Relaxed surfaces of GeS2 (P21/c)

Miller indices refer to the conventional cell with roughly a = 6.0 Å, b = 8.2 Å, c = 6.0 Å, beta = 100.0°. A slab's termination, or an adsorbate's site, needn't be the most stable one. Unless it was free, the lattice is the bulk crystal's, which may come from another functional.

A (100) slab (8 Ge and 16 S atoms), relaxed in r2SCAN+rVV10:
24
Lattice="5.9708 0 0 0 8.135 0 0 0 22.9699" pbc="T T F"
S 2.098 1.113 6.908
S 5.083 2.954 6.908
S 2.013 4.929 7.06
S 4.998 7.273 7.06
Ge 4.166 1.106 7.715
Ge 1.181 2.962 7.715
Ge 2.35 5.179 9.251
Ge 5.335 7.023 9.251
S 4.498 0.856 9.91
S 1.512 3.212 9.91
S 4.426 5.164 10.042
S 1.44 7.038 10.042
S 0.832 1.097 12.928
S 3.818 2.971 12.928
S 0.76 4.923 13.06
S 3.745 7.279 13.06
Ge 2.908 1.112 13.718
Ge 5.893 2.956 13.718
Ge 1.092 5.173 15.255
Ge 4.077 7.029 15.255
S 3.245 0.862 15.91
S 0.259 3.206 15.91
S 3.16 5.181 16.062
S 0.174 7.022 16.062

A (100) slab (12 Ge and 24 S atoms), relaxed in r2SCAN+rVV10 with the first 12 atoms held:
36
Lattice="5.9708 0 0 0 8.135 0 0 0 28.9453" pbc="T T F"
S 0.83 1.094 12.925
S 3.816 2.973 12.925
S 0.764 4.921 13.043
S 3.749 7.281 13.043
Ge 2.909 1.109 13.71
Ge 5.894 2.958 13.71
Ge 1.116 5.177 15.236
Ge 4.102 7.026 15.236
S 3.261 0.854 15.902
S 0.275 3.214 15.902
S 3.195 5.162 16.02
S 0.209 7.041 16.02
S 2.098 1.113 6.908
S 5.083 2.954 6.908
S 2.013 4.929 7.06
S 4.998 7.273 7.06
Ge 4.166 1.106 7.715
Ge 1.181 2.962 7.715
Ge 2.35 5.179 9.251
Ge 5.335 7.023 9.251
S 4.498 0.856 9.91
S 1.512 3.212 9.91
S 4.426 5.164 10.042
S 1.44 7.038 10.042
S 5.57 1.097 18.903
S 2.585 2.971 18.903
S 5.498 4.923 19.035
S 2.512 7.279 19.035
Ge 1.675 1.112 19.694
Ge 4.66 2.956 19.694
Ge 5.83 5.173 21.23
Ge 2.844 7.029 21.23
S 2.012 0.862 21.885
S 4.997 3.206 21.885
S 1.927 5.181 22.038
S 4.912 7.022 22.038
